Relaxed surfaces of FSc6B8Mg2 (P-3m1)

Miller indices refer to the conventional cell with roughly a = 3.2 Å, c = 24.9 Å. A slab's termination, or an adsorbate's site, needn't be the most stable one. Unless it was free, the lattice is the bulk crystal's, which may come from another functional.

A (0001) slab (16 B, 2 F, 4 Mg and 12 Sc atoms), relaxed in r2SCAN:
34
Lattice="3.1534 0 0 0 5.4619 0 0 0 39.9844" pbc="T T F"
F 0 0.093 7.789
Sc 1.577 4.567 9.003
Sc 0 1.761 9.063
B 1.577 0.888 10.721
B 1.577 2.724 10.734
B 0 3.63 10.705
B 0 5.435 10.777
Sc 0 1.808 12.491
Sc 1.577 4.534 12.501
B 1.577 0.896 14.291
B 1.577 2.715 14.284
B 0 3.626 14.295
B 0 5.447 14.285
Sc 0 1.805 15.96
Sc 1.577 4.537 15.963
Mg 1.577 0.904 18.684
Mg 0 3.635 18.685
Mg 0 1.827 21.3
Mg 1.577 4.558 21.299
Sc 1.577 0.926 24.024
Sc 0 3.656 24.022
B 0 0.016 25.701
B 0 1.835 25.694
B 1.577 2.746 25.699
B 1.577 4.567 25.69
Sc 1.577 0.923 27.493
Sc 0 3.659 27.483
B 1.577 2.758 29.207
B 0 0.007 29.251
B 0 1.843 29.263
B 1.577 4.563 29.279
Sc 1.577 0.97 30.922
Sc 0 3.626 30.982
F 1.577 2.638 32.195

A (10-13) slab (32 B, 4 F, 8 Mg and 24 Sc atoms), relaxed in r2SCAN:
68
Lattice="3.1534 0 0 1.5767 26.3884 0 0 0 26.0704" pbc="T T F"
Sc 3.153 21.946 6.741
Sc 1.577 7.478 7.327
B 3.153 6.036 8.132
B 1.577 21.471 8.237
B 1.577 5.696 8.871
Mg 3.153 9.977 8.98
Mg 1.577 12.761 9.038
B 3.153 21.275 9.019
Sc 3.153 3.717 9.055
Sc 1.577 19.299 9.221
B 1.577 1.986 9.595
B 3.153 17.57 9.774
F 1.577 24.71 9.822
B 3.153 1.589 10.246
Sc 3.153 7.034 10.237
Sc 1.577 22.618 10.251
B 1.577 17.175 10.404
Sc 3.153 26.148 10.409
B 1.577 5.139 10.573
Sc 3.153 15.288 10.562
B 3.153 20.765 10.711
B 3.153 4.857 11.426
Mg 3.153 12.027 11.601
B 1.577 20.546 11.58
Sc 1.577 2.909 11.759
Mg 1.577 9.313 11.79
B 3.153 0.828 11.922
Sc 3.153 18.527 11.909
F 3.153 23.788 11.93
B 1.577 16.449 12.083
B 1.577 0.541 12.772
Sc 1.577 6.164 12.811
B 3.153 16.165 12.917
Sc 3.153 21.74 12.947
Sc 1.577 25.102 13.123
B 3.153 4.288 13.153
Sc 1.577 14.289 13.259
B 1.577 19.912 13.298
B 1.577 4.005 13.988
B 3.153 19.625 14.148
F 1.577 23.054 14.141
Sc 3.153 1.927 14.161
Mg 1.577 11.141 14.28
Sc 1.577 17.544 14.312
Mg 3.153 8.426 14.469
B 3.153 26.296 14.49
B 3.153 15.597 14.644
B 1.577 26.076 15.359
Sc 3.153 5.165 15.508
B 1.577 15.314 15.497
B 1.577 3.279 15.666
Sc 1.577 20.693 15.661
Sc 3.153 13.42 15.833
B 3.153 18.864 15.825
Sc 3.153 24.223 15.82
F 3.153 22.132 16.248
B 3.153 2.883 16.297
B 1.577 18.467 16.475
Sc 1.577 1.154 16.85
Mg 1.577 7.693 17.032
Sc 3.153 16.736 17.015
Mg 3.153 10.477 17.09
B 1.577 25.567 17.051
B 1.577 14.757 17.199
B 3.153 25.371 17.833
B 3.153 14.418 17.938
Sc 1.577 12.975 18.743
Sc 1.577 24.895 19.329

A (10-13) slab (48 B, 6 F, 12 Mg and 36 Sc atoms), relaxed in r2SCAN:
102
Lattice="3.1534 0 0 1.5767 25.2326 0 0 0 31.0059" pbc="T T F"
Sc 1.577 21.152 6.732
B 3.153 19.441 7.363
B 1.577 19.098 8.044
B 3.153 22.418 8.084
Sc 1.577 5.708 8.385
Sc 3.153 17.266 8.47
Mg 1.577 14.441 8.746
B 1.577 22.422 8.83
Mg 3.153 11.75 8.857
B 3.153 4.103 9.024
Sc 1.577 8.955 9.058
F 1.577 0.565 9.492
Sc 3.153 20.506 9.477
B 1.577 3.762 9.745
B 3.153 7.278 9.726
B 1.577 18.571 9.842
Sc 3.153 23.78 10.039
Sc 3.153 1.966 10.117
B 1.577 7.06 10.565
B 3.153 18.37 10.715
B 1.577 22.056 10.696
Sc 3.153 5.183 11.106
Sc 1.577 16.547 11.183
Mg 3.153 13.789 11.407
B 1.577 3.191 11.491
Mg 1.577 11.198 11.537
B 3.153 21.898 11.578
F 1.577 25.191 11.735
Sc 3.153 8.507 11.786
Sc 1.577 19.908 12.019
B 1.577 6.672 12.345
B 3.153 3.04 12.384
B 3.153 17.961 12.48
Sc 1.577 23.21 12.824
Sc 1.577 1.245 12.878
B 3.153 6.47 13.222
B 3.153 21.398 13.323
B 1.577 17.764 13.363
Sc 1.577 4.524 13.685
Sc 3.153 15.93 13.86
B 3.153 2.547 14.132
Mg 1.577 13.192 14.07
B 1.577 21.248 14.219
F 3.153 24.527 14.192
Mg 3.153 10.6 14.259
Sc 1.577 7.867 14.494
Sc 3.153 19.275 14.672
B 1.577 2.414 15.035
B 3.153 6.028 14.988
B 1.577 17.34 15.133
Sc 3.153 0.599 15.529
Sc 3.153 22.565 15.477
B 1.577 5.824 15.873
B 3.153 17.136 16.017
B 1.577 20.75 15.97
Sc 3.153 3.889 16.334
Sc 1.577 15.297 16.512
Mg 3.153 12.563 16.747
B 1.577 1.916 16.787
F 1.577 23.869 16.814
Mg 1.577 9.972 16.936
B 3.153 20.617 16.874
Sc 3.153 7.233 17.146
Sc 1.577 18.64 17.321
B 1.577 5.4 17.643
B 3.153 1.766 17.682
B 3.153 16.694 17.784
Sc 1.577 21.919 18.128
Sc 3.153 25.186 18.182
B 3.153 5.202 18.526
B 3.153 20.124 18.622
B 1.577 16.492 18.66
Sc 1.577 3.256 18.987
Sc 3.153 14.656 19.22
F 3.153 23.205 19.271
B 3.153 1.266 19.428
Mg 1.577 11.966 19.468
B 1.577 19.973 19.514
Mg 3.153 9.375 19.599
Sc 1.577 6.616 19.823
Sc 3.153 17.981 19.899
B 1.577 1.108 20.31
B 3.153 4.793 20.291
B 1.577 16.104 20.441
Sc 3.153 21.198 20.888
Sc 1.577 24.616 20.967
B 1.577 4.593 21.164
B 3.153 15.885 21.28
B 1.577 19.402 21.261
Sc 3.153 2.658 21.529
F 1.577 22.598 21.514
Sc 1.577 14.209 21.948
B 3.153 19.06 21.981
Mg 3.153 11.414 22.149
B 1.577 0.742 22.176
Mg 1.577 8.723 22.259
Sc 3.153 5.898 22.535
Sc 1.577 17.456 22.621
B 3.153 0.745 22.921
B 1.577 4.065 22.962
B 3.153 3.723 23.643
Sc 1.577 2.012 24.274

A (01-12) slab (32 B, 4 F, 8 Mg and 24 Sc atoms), relaxed in r2SCAN with the first 26 atoms held:
68
Lattice="3.1534 0 0 0 25.6721 0 0 0 25.4255" pbc="T T F"
Sc 0 2.366 10.842
Mg 1.577 14.892 10.909
B 1.577 23.046 10.997
Sc 0 17.765 11.215
B 1.577 4.104 11.395
B 0 7.811 11.519
B 1.577 19.604 11.747
B 0 23.311 11.871
Sc 1.577 9.65 12.051
B 0 4.369 12.269
Mg 0 12.524 12.357
Sc 1.577 25.049 12.424
B 0 19.785 12.639
Sc 1.577 6.269 12.787
F 0 1.162 12.967
Sc 1.577 21.727 13.148
B 0 8.211 13.296
Sc 1.577 2.947 13.51
Mg 0 15.473 13.578
B 0 23.627 13.665
Sc 1.577 18.346 13.884
B 0 4.685 14.063
B 1.577 8.392 14.188
B 0 20.185 14.415
B 1.577 23.892 14.539
Sc 0 10.231 14.719
Sc 1.577 5.174 7.489
Sc 1.577 20.614 7.845
B 0 6.795 8.146
F 0 0.27 8.152
Sc 1.577 1.849 8.22
Mg 0 14.402 8.254
Sc 1.577 17.287 8.481
B 0 22.254 8.5
B 0 3.514 8.789
B 1.577 7.133 8.868
B 0 19.002 9.133
B 1.577 22.58 9.223
Sc 0 8.957 9.283
B 1.577 3.793 9.613
Mg 1.577 11.889 9.628
Sc 0 24.355 9.63
B 1.577 19.214 9.972
Sc 0 5.652 10.18
F 1.577 0.684 10.409
Sc 0 21.106 10.54
B 1.577 7.634 10.642
B 1.577 4.899 14.947
Mg 1.577 13.063 15.034
Sc 0 -0.001 15.066
F 1.577 1.653 15.217
B 1.577 20.347 15.294
Sc 0 6.874 15.517
B 1.577 8.812 15.938
Sc 0 22.339 15.863
Sc 0 3.281 16.174
Mg 1.577 15.895 16.315
B 1.577 24.275 16.289
Sc 0 18.75 16.488
B 0 9.074 16.701
B 1.577 5.176 16.79
B 1.577 20.667 17.15
B 0 24.538 17.068
B 0 5.259 17.254
B 0 20.739 17.61
Sc 1.577 10.407 17.692
Mg 0 13.332 17.698
Sc 1.577 0.079 18.135

A (10-12) slab (32 B, 4 F, 8 Mg and 24 Sc atoms), relaxed in r2SCAN with the first 29 atoms held:
68
Lattice="3.1534 0 0 0 25.6721 0 0 0 27.5078" pbc="T T F"
B 1.577 20.019 11.561
B 1.577 4.531 11.915
B 0 0.883 12.053
Sc 0 18.047 12.063
Mg 0 11.599 12.523
B 1.577 16.118 12.575
Sc 1.577 24.745 12.59
B 0 4.325 12.802
Sc 0 21.37 12.787
Mg 1.577 8.844 12.854
Sc 1.577 2.396 13.314
B 1.577 19.56 13.324
B 0 15.912 13.462
B 0 0.424 13.816
Sc 1.577 5.776 14.05
Sc 1.577 14.086 13.996
F 1.577 22.767 14.023
B 0 19.438 14.23
B 0 3.95 14.584
B 1.577 0.302 14.721
Sc 1.577 17.466 14.732
Mg 1.577 11.018 15.191
B 0 15.537 15.243
Sc 0 24.164 15.259
B 1.577 3.744 15.471
Mg 0 8.263 15.523
Sc 1.577 20.789 15.455
Sc 0 1.815 15.982
B 0 18.979 15.993
Sc 0 20.932 6.593
B 1.577 20.547 8.114
Sc 1.577 6.59 8.512
B 0 20.445 8.918
Sc 1.577 18.502 9.333
F 1.577 23.973 9.264
B 0 5.199 9.432
Mg 1.577 12.041 9.898
Mg 0 9.259 9.984
Sc 1.577 21.924 9.961
Sc 0 25.368 9.988
B 0 16.844 10.088
B 1.577 4.919 10.18
Sc 0 3.007 10.641
B 0 20.146 10.663
B 1.577 16.548 10.79
B 1.577 0.985 11.183
Sc 0 14.716 11.229
Sc 0 6.405 11.429
F 0 23.386 11.482
B 1.577 15.358 16.115
B 1.577 25.55 16.484
Sc 0 13.49 16.637
F 0 22.252 16.56
B 1.577 18.69 16.721
Sc 0 5.156 16.813
B 1.577 3.325 17.261
B 0 25.38 17.377
Sc 0 16.98 17.457
Sc 1.577 23.541 17.809
B 1.577 14.991 17.861
B 0 3.027 17.96
Mg 0 10.637 18.07
Mg 1.577 7.847 18.152
B 0 14.725 18.622
Sc 1.577 1.345 18.682
B 0 24.932 19.191
Sc 1.577 13.341 19.543
B 1.577 24.836 19.651

A (01-13) slab (32 B, 4 F, 8 Mg and 24 Sc atoms), relaxed in r2SCAN with the first 34 atoms held:
68
Lattice="3.1534 0 0 -1.5767 26.3884 0 0 0 26.4882" pbc="T T F"
B 0 3.12 10.927
Mg 0 14.299 11.106
Sc 1.577 17.189 11.12
B 1.577 22.773 11.212
Sc 1.577 5.063 11.25
B 0 19.072 11.463
B 0 7.046 11.56
Sc 0 24.558 11.586
F 0 0 11.946
Sc 1.577 1.831 12.306
B 1.577 19.343 12.332
B 1.577 7.317 12.429
Sc 0 21.326 12.642
B 0 3.616 12.681
Sc 0 9.2 12.772
Mg 1.577 12.089 12.786
B 1.577 23.268 12.965
B 1.577 3.968 13.523
Mg 1.577 15.147 13.702
Sc 0 18.037 13.716
Sc 0 5.91 13.846
B 0 23.621 13.808
B 1.577 19.92 14.059
B 1.577 7.894 14.156
Sc 1.577 25.406 14.182
F 1.577 0.848 14.542
Sc 0 2.678 14.902
B 0 20.191 14.928
B 0 8.164 15.025
Sc 1.577 22.174 15.238
B 1.577 4.463 15.277
Sc 1.577 10.047 15.368
Mg 0 12.937 15.382
B 0 24.116 15.561
Sc 0 19.77 7.489
B 1.577 21.5 7.974
Sc 0 16.492 8.418
Mg 1.577 13.626 8.484
B 0 21.878 8.653
B 1.577 18.259 8.917
Sc 1.577 23.688 9.015
B 1.577 6.42 9.31
F 0 25.564 9.268
Sc 0 1.163 9.596
B 0 18.537 9.734
B 0 6.541 9.758
Mg 0 11.34 10.14
Sc 1.577 20.476 10.109
B 1.577 2.681 10.202
Sc 1.577 8.52 10.217
B 0 22.457 10.383
B 0 4.78 16.105
Mg 0 15.897 16.348
Sc 1.577 18.716 16.271
B 1.577 24.555 16.287
Sc 1.577 6.76 16.379
B 0 20.695 16.73
B 0 8.699 16.755
Sc 0 26.074 16.892
F 0 1.672 17.22
B 1.577 20.817 17.179
Sc 1.577 3.548 17.473
B 1.577 8.977 17.571
B 0 5.358 17.835
Mg 1.577 13.61 18.004
Sc 0 10.744 18.07
B 1.577 5.737 18.514
Sc 0 7.467 18.999
